Relaxed structures from a DFT study of an adatom of Ti on free-standing monolayer 2H-MoS2

They can include metastable forms and reference structures, such as a clean host or a free molecule. Learned potentials proposed many of the starting structures, and made any amorphous part.

A slab (Mo36S72Ti, charge +2, net moment 2 μB), relaxed in r2SCAN+rVV10:
109
Lattice="19.0338 0 0 -9.5169 16.4837 0 0 0 19" pbc="T T F"
S 0.001 1.837 7.219
S 3.176 1.833 7.196
S 6.345 1.836 7.173
S 9.518 1.835 7.163
S 12.692 1.836 7.174
S 15.86 1.834 7.196
S -1.591 4.57 7.187
S 1.591 4.57 7.187
S 4.762 4.575 7.174
S 7.932 4.579 7.162
S 11.102 4.579 7.162
S 14.272 4.576 7.174
S -3.176 7.323 7.165
S 0 7.317 7.168
S 3.175 7.322 7.165
S 6.347 7.323 7.163
S 9.516 7.324 7.162
S 12.685 7.324 7.163
S -4.764 10.073 7.165
S -1.588 10.072 7.16
S 1.589 10.072 7.16
S 4.763 10.072 7.165
S 7.934 10.071 7.174
S 11.098 10.071 7.174
S -6.354 12.82 7.186
S -3.18 12.826 7.168
S 0.001 12.824 7.16
S 3.181 12.826 7.168
S 6.355 12.82 7.186
S 9.517 12.816 7.195
S -7.926 15.565 7.219
S -4.762 15.576 7.186
S -1.586 15.573 7.165
S 1.59 15.573 7.165
S 4.765 15.577 7.188
S 7.928 15.565 7.219
Mo 6.353 0.004 8.732
Mo 9.518 0.004 8.72
Mo 12.683 0.005 8.733
Mo 4.769 2.752 8.743
Mo 7.936 2.751 8.723
Mo 11.1 2.751 8.723
Mo 14.267 2.754 8.744
Mo 0 5.493 8.737
Mo 3.18 5.499 8.732
Mo 6.35 5.495 8.723
Mo 9.517 5.494 8.719
Mo 12.684 5.496 8.723
Mo 15.854 5.5 8.732
Mo -1.588 8.241 8.72
Mo 1.588 8.241 8.72
Mo 4.761 8.24 8.72
Mo 7.932 8.235 8.723
Mo 11.101 8.236 8.723
Mo 14.272 8.24 8.72
Mo -3.174 10.988 8.72
Mo 0 10.989 8.715
Mo 3.174 10.989 8.72
Mo 6.344 10.98 8.732
Mo 9.516 10.976 8.743
Mo 12.689 10.98 8.732
Mo -4.76 13.737 8.736
Mo -1.585 13.738 8.72
Mo 1.587 13.739 8.72
Mo 4.761 13.738 8.737
Mo 0.001 0 8.762
Mo 3.191 0.014 8.765
Mo 15.846 0.014 8.765
Mo 1.608 2.755 8.765
Mo 17.428 2.756 8.766
Mo 7.935 13.713 8.764
Mo 11.1 13.713 8.764
S 3.203 1.848 10.316
S 6.364 1.836 10.29
S 9.518 1.833 10.28
S 12.672 1.837 10.29
S 15.833 1.849 10.316
S 0.001 1.869 10.316
S -1.599 4.607 10.299
S 1.599 4.606 10.298
S 4.772 4.592 10.29
S 7.936 4.581 10.28
S 11.098 4.582 10.28
S 14.262 4.594 10.29
S -3.176 7.336 10.281
S 0 7.335 10.281
S 3.176 7.335 10.281
S 6.346 7.324 10.279
S 9.516 7.319 10.28
S 12.687 7.325 10.28
S -4.753 10.066 10.28
S -1.584 10.075 10.274
S 1.585 10.075 10.273
S 4.752 10.066 10.28
S 7.925 10.053 10.29
S 11.108 10.054 10.29
S -6.327 12.795 10.298
S -3.165 12.817 10.28
S 0.001 12.819 10.274
S 3.166 12.817 10.281
S 6.328 12.795 10.299
S 9.518 12.786 10.315
S -7.898 15.548 10.314
S 7.899 15.548 10.315
S -4.727 15.565 10.298
S -1.575 15.567 10.28
S 1.578 15.567 10.281
S 4.73 15.566 10.298
Ti 0.001 -0.001 11.84

A slab (Mo36S72Ti, charge +2, net moment 2 μB), relaxed in r2SCAN+rVV10:
109
Lattice="19.0338 0 0 -9.5169 16.4837 0 0 0 19" pbc="T T F"
S 6.343 1.83 7.327
S 9.52 1.83 7.327
S 4.757 4.577 7.327
S 7.931 4.578 7.311
S 11.106 4.577 7.327
S 3.171 7.325 7.327
S 6.345 7.326 7.312
S 9.518 7.326 7.311
S 12.692 7.325 7.327
S -4.759 10.073 7.332
S -1.585 10.067 7.335
S 1.588 10.072 7.332
S 4.759 10.076 7.327
S 7.931 10.076 7.327
S 11.104 10.076 7.327
S -3.177 12.824 7.335
S 0.006 12.824 7.335
S -1.585 15.569 7.332
S 3.167 1.829 7.369
S 12.696 1.829 7.369
S -1.586 4.542 7.424
S 1.582 4.574 7.369
S 14.281 4.574 7.369
S -3.169 7.309 7.354
S -0.002 7.309 7.354
S -6.357 12.832 7.354
S 3.186 12.831 7.354
S 6.347 12.826 7.369
S 9.516 12.826 7.369
S -7.962 15.586 7.423
S -4.774 15.574 7.354
S 1.603 15.574 7.354
S 4.791 15.586 7.423
S -0.012 1.824 7.477
S 15.875 1.824 7.477
S 7.931 15.582 7.477
Mo 3.182 0.003 8.94
Mo 6.349 0.003 8.892
Mo 9.514 0.003 8.892
Mo 12.681 0.003 8.94
Mo 4.776 2.753 8.897
Mo 7.931 2.751 8.877
Mo 11.087 2.753 8.897
Mo 0.007 5.5 8.94
Mo 3.186 5.506 8.897
Mo 6.35 5.497 8.872
Mo 9.513 5.497 8.872
Mo 12.677 5.506 8.897
Mo 15.855 5.501 8.94
Mo -1.585 8.242 8.903
Mo 1.591 8.243 8.893
Mo 4.763 8.24 8.877
Mo 7.931 8.236 8.872
Mo 11.1 8.24 8.877
Mo 14.272 8.243 8.892
Mo -3.172 10.989 8.889
Mo 0.001 10.988 8.889
Mo 3.174 10.984 8.892
Mo 6.342 10.972 8.897
Mo 9.521 10.972 8.897
Mo 12.689 10.984 8.892
Mo -4.757 13.736 8.903
Mo -1.585 13.737 8.889
Mo 1.586 13.736 8.903
Mo 4.757 13.727 8.94
Mo 11.106 13.727 8.94
Mo -1.586 2.757 9.039
Mo 1.636 2.775 8.957
Mo 14.228 2.775 8.956
Mo 7.932 13.68 8.957
Mo -9.508 16.479 9.038
Mo 6.337 16.479 9.039
S 6.365 1.837 10.445
S 9.498 1.837 10.445
S 4.784 4.593 10.445
S 7.932 4.584 10.43
S 11.079 4.593 10.445
S 3.188 7.34 10.446
S 6.351 7.323 10.43
S 9.513 7.323 10.43
S 12.675 7.34 10.445
S 7.932 10.045 10.445
S -4.757 10.073 10.447
S -1.585 10.08 10.449
S 1.587 10.073 10.447
S 4.755 10.053 10.445
S 11.108 10.053 10.445
S -3.165 12.817 10.449
S -0.006 12.817 10.449
S -1.585 15.567 10.447
S 3.24 1.843 10.488
S 12.623 1.843 10.488
S -1.586 4.642 10.526
S 1.63 4.63 10.488
S 14.233 4.63 10.488
S -3.181 7.353 10.467
S 0.01 7.353 10.467
S -6.325 12.799 10.467
S 3.154 12.799 10.467
S 6.322 12.757 10.488
S 9.541 12.757 10.488
S -7.875 15.536 10.525
S 4.704 15.536 10.526
S -4.73 15.562 10.467
S 1.559 15.562 10.467
S 0.136 1.91 10.579
S 15.724 1.91 10.582
S 7.931 15.411 10.578
Ti 17.447 0.915 11.689

A slab (Mo36S72Ti), relaxed in r2SCAN+rVV10:
109
Lattice="19.0338 0 0 -9.5169 16.4837 0 0 0 19" pbc="T T F"
S 6.323 1.833 7.208
S 9.508 1.832 7.187
S 12.685 1.84 7.185
S 15.829 1.816 7.162
S -1.556 4.619 7.175
S 4.743 4.569 7.217
S 7.921 4.576 7.192
S 11.098 4.579 7.182
S 14.276 4.576 7.184
S -3.168 7.332 7.187
S 0.009 7.316 7.208
S 3.164 7.306 7.207
S 6.338 7.318 7.192
S 9.514 7.323 7.182
S 12.691 7.327 7.182
S -4.756 10.074 7.185
S -1.582 10.072 7.188
S 1.587 10.067 7.192
S 4.756 10.064 7.187
S 7.929 10.068 7.183
S 11.105 10.074 7.182
S -6.337 12.82 7.188
S -3.171 12.823 7.188
S 0.001 12.82 7.186
S 3.172 12.816 7.183
S 6.351 12.812 7.185
S 9.515 12.821 7.185
S 7.902 15.546 7.163
S -7.88 15.573 7.176
S -4.762 15.579 7.209
S -1.591 15.571 7.193
S 1.582 15.569 7.183
S 4.751 15.563 7.179
S 0.032 1.849 7.273
S 3.095 1.866 7.309
S 1.578 4.493 7.308
Mo 9.517 0 8.743
Mo 12.686 0.001 8.737
Mo 7.929 2.746 8.749
Mo 11.096 2.749 8.741
Mo 14.267 2.754 8.745
Mo 17.398 2.758 8.683
Mo -3.17 5.497 8.736
Mo 9.515 5.494 8.74
Mo 12.687 5.495 8.738
Mo -4.757 8.243 8.741
Mo -1.585 8.246 8.749
Mo 4.757 8.239 8.749
Mo 7.93 8.239 8.741
Mo 11.102 8.24 8.736
Mo -6.342 10.989 8.741
Mo -3.17 10.99 8.742
Mo 0.002 10.991 8.744
Mo 3.173 10.988 8.743
Mo 6.343 10.982 8.741
Mo 9.517 10.985 8.738
Mo -7.926 13.736 8.737
Mo -4.754 13.734 8.75
Mo -1.583 13.736 8.745
Mo 1.588 13.737 8.739
Mo 4.759 13.732 8.738
Mo 7.933 13.725 8.746
Mo 9.502 16.434 8.683
Mo 6.334 16.477 8.727
Mo 4.764 2.751 8.786
Mo -0.001 5.505 8.787
Mo 3.179 5.497 8.785
Mo 6.343 5.493 8.756
Mo 1.586 8.245 8.759
Mo -6.335 16.477 8.788
Mo -3.169 16.481 8.76
Mo 1.528 2.713 8.967
S 6.364 1.826 10.321
S 9.517 1.831 10.3
S 12.678 1.834 10.294
S 15.852 1.821 10.33
S -1.587 4.546 10.295
S 4.773 4.587 10.336
S 7.937 4.579 10.304
S 11.101 4.581 10.295
S 14.272 4.592 10.292
S -3.173 7.323 10.299
S -0.006 7.349 10.323
S 3.177 7.344 10.321
S 6.349 7.33 10.304
S 9.518 7.326 10.295
S 12.687 7.327 10.292
S -4.757 10.073 10.297
S -1.586 10.079 10.301
S 1.587 10.083 10.305
S 4.759 10.073 10.3
S 7.932 10.069 10.296
S 11.104 10.069 10.293
S -6.347 12.82 10.3
S -3.167 12.816 10.301
S 0.004 12.822 10.299
S 3.174 12.821 10.296
S 6.341 12.808 10.294
S 9.527 12.81 10.293
S -4.74 15.55 10.324
S -7.959 15.583 10.296
S -1.577 15.563 10.306
S 1.588 15.568 10.296
S 4.754 15.564 10.287
S 7.917 15.564 10.331
S 3.246 1.793 10.369
S 1.59 4.66 10.368
Ti 18.223 1.363 10.794
S 0.789 2.285 11.838

A slab (Mo36S72Ti, net moment 4 μB), relaxed in r2SCAN+rVV10:
109
Lattice="19.0338 0 0 -9.5169 16.4837 0 0 0 19" pbc="T T F"
S 3.173 1.834 7.236
S 6.344 1.832 7.225
S 9.518 1.832 7.221
S 12.692 1.832 7.228
S 15.855 1.836 7.238
S -1.587 4.574 7.234
S 1.585 4.577 7.232
S 4.758 4.576 7.226
S 7.931 4.578 7.22
S 11.105 4.578 7.221
S 14.276 4.576 7.228
S -3.171 7.325 7.222
S -0.001 7.322 7.225
S 3.172 7.326 7.221
S 6.345 7.326 7.22
S 9.518 7.326 7.22
S 12.689 7.325 7.222
S -4.757 10.071 7.222
S -1.586 10.073 7.22
S 1.586 10.073 7.22
S 4.758 10.074 7.221
S 7.933 10.075 7.226
S 11.102 10.074 7.226
S -6.344 12.817 7.231
S -3.173 12.821 7.224
S 0 12.82 7.22
S 3.175 12.823 7.224
S 6.345 12.822 7.232
S 9.515 12.82 7.237
S -4.754 15.569 7.23
S -1.583 15.567 7.221
S 1.587 15.567 7.221
S 4.761 15.571 7.232
S -0.002 1.825 7.27
S -7.921 15.562 7.254
S 7.934 15.572 7.269
Mo 3.193 0.012 8.794
Mo 6.354 -0.001 8.781
Mo 9.518 -0.001 8.777
Mo 15.844 0.019 8.795
Mo 4.763 2.749 8.788
Mo 7.933 2.748 8.777
Mo 11.101 2.748 8.779
Mo 1.602 2.763 8.803
Mo 14.269 2.751 8.792
Mo 17.423 2.752 8.796
Mo -3.174 5.5 8.783
Mo 0.001 5.497 8.789
Mo 3.175 5.499 8.782
Mo 6.347 5.496 8.777
Mo 9.518 5.494 8.776
Mo 12.688 5.496 8.779
Mo -4.757 8.241 8.778
Mo -1.586 8.243 8.778
Mo 1.585 8.244 8.777
Mo 4.759 8.241 8.775
Mo 7.931 8.239 8.777
Mo 11.103 8.239 8.778
Mo -6.339 10.982 8.781
Mo -3.17 10.987 8.778
Mo 0 10.989 8.776
Mo 3.17 10.989 8.777
Mo 6.341 10.984 8.782
Mo 9.518 10.985 8.789
Mo -4.754 13.734 8.785
Mo -1.584 13.735 8.777
Mo 1.585 13.735 8.777
Mo 4.756 13.734 8.788
Mo 7.924 13.716 8.803
Mo 11.103 13.713 8.795
Mo -9.502 16.473 8.793
Mo 3.166 16.482 8.782
S 6.355 1.832 10.338
S 9.517 1.831 10.333
S 12.679 1.831 10.34
S -1.594 4.594 10.345
S 1.595 4.602 10.349
S 4.765 4.585 10.337
S 7.933 4.58 10.332
S 11.101 4.58 10.333
S 14.27 4.587 10.34
S -3.172 7.331 10.336
S 0 7.333 10.337
S 3.173 7.332 10.334
S 6.344 7.326 10.332
S 9.517 7.323 10.332
S 12.689 7.326 10.334
S -4.752 10.068 10.336
S -1.584 10.074 10.333
S 1.585 10.074 10.333
S 4.753 10.069 10.334
S 7.928 10.065 10.337
S 11.108 10.065 10.338
S -6.332 12.803 10.342
S -3.166 12.817 10.335
S 0 12.819 10.333
S 3.166 12.817 10.336
S 6.328 12.801 10.348
S -4.737 15.567 10.341
S -1.578 15.565 10.335
S 1.581 15.565 10.336
S 4.741 15.567 10.344
S 3.187 1.839 10.353
S 15.843 1.841 10.362
S 9.517 12.805 10.354
S -7.896 15.548 10.365
S 0.015 1.913 10.455
S 7.867 15.513 10.451
Ti 9.516 16.479 11.78

A slab (Mo36S72Ti, net moment 2 μB), relaxed in r2SCAN+rVV10:
109
Lattice="19.0338 0 0 -9.5169 16.4837 0 0 0 19" pbc="T T F"
S 6.345 7.327 7.35
S 3.168 1.825 7.401
S 6.345 1.824 7.367
S 9.524 1.823 7.371
S 12.707 1.823 7.414
S 1.578 4.58 7.4
S 4.756 4.576 7.36
S 7.935 4.574 7.352
S 11.114 4.572 7.369
S 14.291 4.567 7.414
S -3.167 7.309 7.398
S -0.006 7.311 7.394
S 3.166 7.329 7.364
S 9.524 7.325 7.353
S 12.7 7.323 7.372
S -4.757 10.075 7.379
S -1.588 10.069 7.382
S 1.582 10.075 7.374
S 4.754 10.078 7.365
S 7.932 10.077 7.363
S 11.109 10.077 7.37
S -6.36 12.835 7.395
S -3.18 12.824 7.383
S 0.002 12.823 7.382
S 3.182 12.833 7.395
S 6.341 12.829 7.404
S 9.518 12.828 7.405
S -4.779 15.572 7.393
S -1.588 15.565 7.378
S 1.602 15.57 7.398
S -0.006 1.835 7.499
S 15.888 1.813 7.528
S -1.585 4.532 7.467
S -7.987 15.598 7.47
S 4.797 15.588 7.468
S 7.923 15.577 7.508
Mo 7.933 2.746 8.916
Mo 11.094 2.748 8.938
Mo 4.773 2.753 8.93
Mo 3.185 5.506 8.928
Mo 6.35 5.496 8.907
Mo 9.517 5.494 8.911
Mo 12.684 5.501 8.938
Mo -4.757 8.245 8.937
Mo -1.585 8.244 8.947
Mo 1.587 8.245 8.931
Mo 4.76 8.241 8.912
Mo 7.932 8.237 8.908
Mo 11.105 8.24 8.917
Mo -6.343 10.99 8.936
Mo -3.173 10.99 8.936
Mo -0.001 10.989 8.934
Mo 3.17 10.986 8.932
Mo 6.341 10.973 8.93
Mo 9.519 10.973 8.933
Mo -4.762 13.738 8.946
Mo -1.588 13.736 8.935
Mo 1.583 13.734 8.947
Mo -3.173 16.482 8.934
Mo -0.003 16.481 8.936
Mo 3.18 0.01 8.971
Mo 18.983 0.037 9.047
Mo 1.632 2.778 8.975
Mo 14.243 2.766 8.996
Mo -3.177 5.502 8.98
Mo 0.01 5.503 8.975
Mo 4.754 13.724 8.978
Mo 7.929 13.684 8.981
Mo 11.099 13.723 8.974
Mo 3.163 16.482 8.981
Mo -1.562 2.733 9.072
Mo 6.356 16.468 9.079
S 3.229 1.848 10.515
S 6.359 1.837 10.481
S 9.502 1.834 10.484
S 12.635 1.84 10.527
S 1.63 4.624 10.517
S 4.78 4.591 10.476
S 7.931 4.582 10.465
S 11.085 4.588 10.483
S 14.242 4.621 10.527
S -3.176 7.35 10.512
S 0.009 7.348 10.507
S 3.186 7.337 10.479
S 6.349 7.323 10.463
S 9.514 7.323 10.466
S 12.679 7.336 10.485
S 7.93 10.048 10.478
S -4.759 10.075 10.493
S -1.586 10.08 10.494
S 1.586 10.072 10.488
S 4.755 10.056 10.48
S 11.106 10.057 10.483
S -6.334 12.809 10.509
S -3.171 12.82 10.494
S -0.007 12.816 10.494
S 3.155 12.8 10.508
S 6.327 12.76 10.52
S 9.533 12.763 10.519
S -7.924 15.565 10.534
S -4.745 15.565 10.507
S -1.59 15.567 10.491
S 1.561 15.559 10.511
S -1.581 4.622 10.554
S 4.715 15.538 10.56
S 15.709 1.913 10.723
S 0.171 1.961 10.729
S 7.895 15.356 10.738
Ti 17.478 0.901 11.65

A slab (Mo36S72Ti, charge +1, net moment 3 μB), relaxed in r2SCAN+rVV10:
109
Lattice="19.0338 0 0 -9.5169 16.4837 0 0 0 19" pbc="T T F"
S -0.003 1.829 7.226
S 3.176 1.833 7.189
S 6.347 1.834 7.179
S 9.52 1.834 7.175
S 12.694 1.835 7.188
S 15.86 1.832 7.208
S -1.59 4.571 7.2
S 1.588 4.578 7.19
S 4.762 4.579 7.179
S 7.935 4.581 7.174
S 11.106 4.58 7.179
S 14.276 4.576 7.191
S -3.174 7.323 7.184
S -0.002 7.32 7.183
S 3.174 7.326 7.176
S 6.349 7.327 7.175
S 9.52 7.327 7.179
S 12.689 7.325 7.183
S -4.761 10.072 7.184
S -1.589 10.071 7.179
S 1.586 10.072 7.175
S 4.762 10.074 7.177
S 7.937 10.075 7.188
S 11.102 10.074 7.191
S -6.353 12.82 7.2
S -3.178 12.821 7.183
S -0.001 12.821 7.175
S 3.177 12.823 7.18
S 6.351 12.822 7.195
S 9.517 12.818 7.208
S -7.934 15.565 7.227
S -4.758 15.569 7.19
S -1.585 15.569 7.176
S 1.589 15.57 7.177
S 4.763 15.572 7.195
S 7.936 15.57 7.237
Mo 6.353 0.003 8.738
Mo 9.518 0.002 8.732
Mo 12.683 0.001 8.743
Mo 11.102 2.75 8.737
Mo 4.767 2.751 8.743
Mo 7.935 2.75 8.732
Mo -3.176 5.499 8.748
Mo 0.001 5.494 8.747
Mo 3.179 5.499 8.737
Mo 6.35 5.496 8.732
Mo 9.519 5.495 8.734
Mo 12.687 5.495 8.741
Mo -4.759 8.241 8.74
Mo -1.587 8.241 8.738
Mo 1.587 8.241 8.733
Mo 4.761 8.241 8.732
Mo 7.932 8.238 8.737
Mo 11.103 8.239 8.741
Mo -6.342 10.983 8.748
Mo -3.173 10.988 8.738
Mo 0 10.988 8.732
Mo 3.172 10.987 8.732
Mo 6.343 10.982 8.742
Mo -4.758 13.737 8.748
Mo -1.586 13.737 8.733
Mo 1.585 13.736 8.733
Mo 4.757 13.735 8.748
Mo 0.002 0.001 8.776
Mo 3.192 0.014 8.757
Mo 15.843 0.006 8.772
Mo 1.609 2.757 8.756
Mo 14.27 2.752 8.757
Mo 17.429 2.751 8.771
Mo 9.518 10.981 8.757
Mo 7.927 13.716 8.771
Mo 11.097 13.717 8.771
S 3.195 1.844 10.311
S 6.358 1.836 10.293
S 9.516 1.832 10.29
S 12.675 1.833 10.301
S 15.841 1.84 10.326
S 0.019 1.864 10.323
S -1.593 4.598 10.31
S 1.601 4.598 10.302
S 4.769 4.587 10.293
S 7.934 4.58 10.289
S 11.099 4.58 10.294
S 14.267 4.589 10.305
S -3.173 7.333 10.299
S 0.002 7.332 10.295
S 3.176 7.332 10.29
S 6.345 7.324 10.29
S 9.516 7.321 10.294
S 12.689 7.325 10.297
S -4.752 10.068 10.299
S -1.583 10.074 10.292
S 1.585 10.073 10.288
S 4.753 10.067 10.291
S 7.926 10.06 10.301
S 11.108 10.06 10.305
S -6.332 12.804 10.31
S -3.165 12.819 10.295
S 0 12.819 10.288
S 3.164 12.815 10.293
S 6.325 12.796 10.31
S 9.514 12.797 10.326
S -7.894 15.568 10.323
S -4.734 15.57 10.302
S -1.579 15.568 10.29
S 1.578 15.566 10.291
S 4.728 15.562 10.31
S 7.843 15.516 10.403
Ti -0.001 0.001 11.826

A slab (Mo36S72Ti, charge +1, net moment 3 μB), relaxed in r2SCAN+rVV10:
109
Lattice="19.0338 0 0 -9.5169 16.4837 0 0 0 19" pbc="T T F"
S 6.343 1.825 7.327
S 9.52 1.824 7.327
S 4.754 4.576 7.324
S 7.931 4.575 7.308
S 11.109 4.576 7.324
S 3.166 7.327 7.327
S 6.342 7.327 7.309
S 9.52 7.327 7.309
S 12.697 7.327 7.327
S -4.756 10.074 7.338
S -1.585 10.067 7.345
S 1.585 10.075 7.338
S 4.755 10.079 7.327
S 7.931 10.079 7.324
S 11.108 10.078 7.328
S -3.177 12.823 7.344
S 0.006 12.824 7.345
S -1.586 15.566 7.338
S 3.165 1.824 7.367
S 12.698 1.824 7.367
S -1.586 4.532 7.438
S 1.577 4.576 7.367
S 14.286 4.575 7.367
S -3.167 7.307 7.361
S -0.005 7.308 7.36
S -6.357 12.834 7.36
S 3.186 12.835 7.361
S 6.343 12.831 7.367
S 9.52 12.831 7.368
S -7.971 15.591 7.438
S -4.777 15.572 7.36
S 1.606 15.572 7.36
S 4.8 15.591 7.439
S -0.021 1.819 7.492
S 15.884 1.819 7.492
S 7.932 15.593 7.491
Mo 3.181 0.004 8.945
Mo 6.348 0.001 8.896
Mo 9.515 0.001 8.896
Mo 12.682 0.004 8.945
Mo 7.931 2.749 8.874
Mo 1.632 2.773 8.946
Mo 4.774 2.752 8.893
Mo 11.089 2.752 8.893
Mo 14.231 2.772 8.945
Mo 0.008 5.5 8.945
Mo 3.184 5.505 8.894
Mo 6.349 5.496 8.866
Mo 9.514 5.496 8.866
Mo 12.678 5.505 8.894
Mo 15.854 5.499 8.945
Mo -4.761 8.243 8.897
Mo -1.586 8.242 8.911
Mo 1.589 8.244 8.896
Mo 4.761 8.241 8.874
Mo 7.931 8.237 8.866
Mo 11.102 8.24 8.874
Mo -6.344 10.986 8.896
Mo -3.172 10.989 8.897
Mo 0.001 10.989 8.897
Mo 3.173 10.986 8.896
Mo 6.342 10.974 8.893
Mo 9.521 10.973 8.894
Mo -4.758 13.736 8.91
Mo -1.586 13.737 8.897
Mo 1.587 13.736 8.911
Mo 4.759 13.727 8.946
Mo 7.931 13.685 8.946
Mo 11.105 13.727 8.945
Mo 0 0 9.056
Mo 15.864 0.001 9.056
Mo -1.585 2.746 9.056
S 6.362 1.839 10.444
S 9.5 1.839 10.443
S 4.782 4.592 10.439
S 7.931 4.584 10.424
S 11.08 4.592 10.439
S 3.188 7.337 10.444
S 6.351 7.323 10.424
S 9.512 7.322 10.424
S 12.674 7.337 10.444
S 7.931 10.046 10.439
S 4.757 10.055 10.444
S 11.106 10.054 10.444
S 3.234 1.849 10.485
S 12.628 1.849 10.485
S -1.586 4.635 10.532
S 1.633 4.624 10.485
S 14.23 4.623 10.485
S -3.181 7.35 10.473
S 0.01 7.35 10.473
S -4.759 10.072 10.452
S -1.586 10.079 10.457
S 1.588 10.073 10.452
S -6.328 12.8 10.473
S -3.166 12.817 10.457
S -0.005 12.818 10.457
S 3.157 12.8 10.474
S 6.33 12.758 10.485
S 9.534 12.758 10.485
S -7.881 15.539 10.533
S 4.71 15.54 10.533
S -4.733 15.564 10.473
S -1.586 15.569 10.452
S 1.561 15.564 10.473
S 0.16 1.923 10.639
S 15.703 1.924 10.639
S 7.932 15.383 10.639
Ti 17.449 0.915 11.692

A slab (Mo36S72Ti, charge +1, net moment 1 μB), relaxed in r2SCAN+rVV10:
109
Lattice="19.0338 0 0 -9.5169 16.4837 0 0 0 19" pbc="T T F"
S -0.002 1.838 7.24
S 3.179 1.834 7.209
S 6.349 1.834 7.2
S 9.521 1.833 7.198
S 12.694 1.833 7.212
S 15.859 1.83 7.234
S -1.592 4.57 7.222
S 1.59 4.578 7.21
S 4.764 4.58 7.201
S 7.936 4.581 7.197
S 11.106 4.579 7.202
S 14.276 4.575 7.215
S -3.175 7.323 7.206
S -0.002 7.319 7.205
S 3.174 7.326 7.198
S 6.349 7.328 7.198
S 9.519 7.328 7.202
S 12.688 7.325 7.206
S -4.762 10.071 7.206
S -1.59 10.071 7.201
S 1.585 10.071 7.198
S 4.76 10.073 7.201
S 7.935 10.075 7.212
S 11.1 10.074 7.215
S -6.354 12.818 7.222
S -3.179 12.821 7.205
S -0.002 12.82 7.198
S 3.176 12.822 7.205
S 6.349 12.821 7.221
S 9.515 12.819 7.234
S -7.926 15.562 7.24
S -4.757 15.57 7.21
S -1.585 15.568 7.198
S 1.588 15.569 7.201
S 4.762 15.571 7.221
S 7.925 15.564 7.253
Mo 3.196 0.016 8.774
Mo 6.353 0.003 8.759
Mo 9.517 0.001 8.755
Mo 12.681 0 8.767
Mo 15.838 0.003 8.801
Mo 11.101 2.749 8.76
Mo 14.268 2.75 8.781
Mo 1.612 2.758 8.775
Mo 4.769 2.753 8.764
Mo 7.936 2.75 8.754
Mo 17.428 2.753 8.794
Mo -3.176 5.5 8.771
Mo 0.001 5.493 8.769
Mo 3.179 5.499 8.759
Mo 6.35 5.497 8.754
Mo 9.519 5.495 8.757
Mo 12.687 5.495 8.764
Mo -4.759 8.241 8.763
Mo -1.588 8.241 8.76
Mo 1.587 8.24 8.756
Mo 4.76 8.24 8.755
Mo 7.932 8.239 8.76
Mo 11.103 8.239 8.764
Mo -6.341 10.982 8.771
Mo -3.173 10.987 8.76
Mo -0.001 10.987 8.754
Mo 3.17 10.986 8.756
Mo 6.341 10.981 8.767
Mo 9.516 10.981 8.781
Mo -4.759 13.737 8.769
Mo -1.586 13.737 8.756
Mo 1.583 13.735 8.756
Mo 4.754 13.733 8.774
Mo 7.922 13.713 8.801
Mo 11.099 13.716 8.794
Mo 9.516 16.482 8.766
S 3.198 1.846 10.329
S 6.359 1.836 10.315
S 9.516 1.832 10.313
S 12.674 1.832 10.325
S 15.839 1.842 10.349
S 0.017 1.857 10.34
S -1.593 4.599 10.332
S 1.6 4.597 10.324
S 4.77 4.588 10.315
S 7.934 4.58 10.312
S 11.099 4.579 10.317
S 14.267 4.589 10.328
S -3.173 7.334 10.322
S 0.002 7.331 10.317
S 3.175 7.331 10.313
S 6.345 7.324 10.313
S 9.516 7.321 10.317
S 12.688 7.325 10.32
S -4.752 10.068 10.322
S -1.585 10.073 10.314
S 1.584 10.072 10.311
S 4.751 10.065 10.315
S 7.924 10.058 10.325
S 11.108 10.06 10.328
S -6.33 12.803 10.332
S -3.167 12.819 10.317
S -0.002 12.818 10.311
S 3.161 12.813 10.318
S 6.32 12.793 10.337
S 9.515 12.795 10.349
S -7.898 15.568 10.34
S -4.735 15.57 10.323
S -1.58 15.567 10.313
S 1.576 15.564 10.315
S 4.723 15.56 10.337
S 7.823 15.505 10.444
Ti 9.482 16.46 11.803
